Relaxed crystal structures

NaZnBi (P63mc), relaxed in r2SCAN:
{"group": "P6_3mc", "cell": {"a": 4.711, "c": 7.626}, "sites": [["Na", "2a", 0, 0, 0.25], ["Zn", "2b", "1/3", "2/3", 0.0778], ["Bi", "2b", "1/3", "2/3", 0.4683]]}

KZnBi (P63/mmc), relaxed in r2SCAN:
{"group": "P6_3/mmc", "cell": {"a": 4.666, "c": 10.68}, "sites": [["K", "2a", 0, 0, 0], ["Zn", "2c", "1/3", "2/3", 0.25], ["Bi", "2d", "1/3", "2/3", 0.75]]}

Na2Cu2ZnTe3 (P63mc), relaxed in r2SCAN:
{"group": "P6_3mc", "cell": {"a": 4.373, "c": 24.236}, "sites": [["Na", "2a", 0, 0, 0.2306], ["Na", "2a", 0, 0, 0.4079], ["Cu", "2b", "1/3", "2/3", 0.1491], ["Cu", "2b", "1/3", "2/3", 0.8203], ["Zn", "2b", "1/3", "2/3", 0.5354], ["Te", "2b", "1/3", "2/3", -0.005], ["Te", "2b", "1/3", "2/3", 0.6451], ["Te", "2b", "1/3", "2/3", 0.319]]}

Na2Ag2ZnTe3 (P63mc), relaxed in r2SCAN:
{"group": "P6_3mc", "cell": {"a": 4.666, "c": 22.427}, "sites": [["Na", "2a", 0, 0, 0.2306], ["Na", "2a", 0, 0, 0.4043], ["Ag", "2b", "1/3", "2/3", 0.1662], ["Ag", "2b", "1/3", "2/3", 0.8431], ["Zn", "2b", "1/3", "2/3", 0.5253], ["Te", "2b", "1/3", "2/3", -0.0168], ["Te", "2b", "1/3", "2/3", 0.6405], ["Te", "2b", "1/3", "2/3", 0.3092]]}

Na2Cu2ZnSe3 (P63mc), relaxed in r2SCAN:
{"group": "P6_3mc", "cell": {"a": 4.077, "c": 22.644}, "sites": [["Na", "2a", 0, 0, 0.2318], ["Na", "2a", 0, 0, 0.4132], ["Cu", "2b", "1/3", "2/3", 0.1332], ["Cu", "2b", "1/3", "2/3", 0.8233], ["Zn", "2b", "1/3", "2/3", 0.5415], ["Se", "2b", "1/3", "2/3", 0.0002], ["Se", "2b", "1/3", "2/3", 0.6495], ["Se", "2b", "1/3", "2/3", 0.3237]]}

NaCuSe (P63/mmc), relaxed in r2SCAN:
{"group": "P6_3/mmc", "cell": {"a": 4.098, "c": 8.213}, "sites": [["Na", "2a", 0, 0, 0], ["Cu", "2c", "1/3", "2/3", 0.25], ["Se", "2d", "1/3", "2/3", 0.75]]}

Li2Cu2ZnTe3 (P63mc), relaxed in r2SCAN:
{"group": "P6_3mc", "cell": {"a": 4.315, "c": 21.178}, "sites": [["Li", "2a", 0, 0, 0.2575], ["Li", "2a", 0, 0, 0.4243], ["Cu", "2b", "1/3", "2/3", 0.2161], ["Cu", "2b", "1/3", "2/3", 0.8825], ["Zn", "2b", "1/3", "2/3", 0.5583], ["Te", "2b", "1/3", "2/3", 0.0086], ["Te", "2b", "1/3", "2/3", 0.6805], ["Te", "2b", "1/3", "2/3", 0.3428]]}

Na2ZnAu2Te3 (P63mc), relaxed in r2SCAN:
{"group": "P6_3mc", "cell": {"a": 4.592, "c": 23.954}, "sites": [["Na", "2a", 0, 0, 0.2306], ["Na", "2a", 0, 0, 0.4067], ["Au", "2b", "1/3", "2/3", 0.1575], ["Au", "2b", "1/3", "2/3", 0.8256], ["Zn", "2b", "1/3", "2/3", 0.5304], ["Te", "2b", "1/3", "2/3", -0.0067], ["Te", "2b", "1/3", "2/3", 0.6418], ["Te", "2b", "1/3", "2/3", 0.316]]}

ZnMn3O4 (P21), relaxed in r2SCAN:
{"group": "P2_1", "cell": {"a": 6.571, "b": 5.371, "c": 6.597, "beta": 119.53}, "sites": [["Zn", "2a", 0.1713, 0, 0.3365], ["Mn", "2a", 0.1535, 0.0029, 0.8318], ["Mn", "2a", 0.333, 0.5004, 0.6621], ["Mn", "2a", 0.3401, 0.5009, 0.1541], ["O", "2a", 0.1538, 0.6224, 0.8225], ["O", "2a", 0.1769, 0.633, 0.3298], ["O", "2a", 0.3252, 0.1198, 0.6609], ["O", "2a", 0.3299, 0.1253, 0.1696]]}
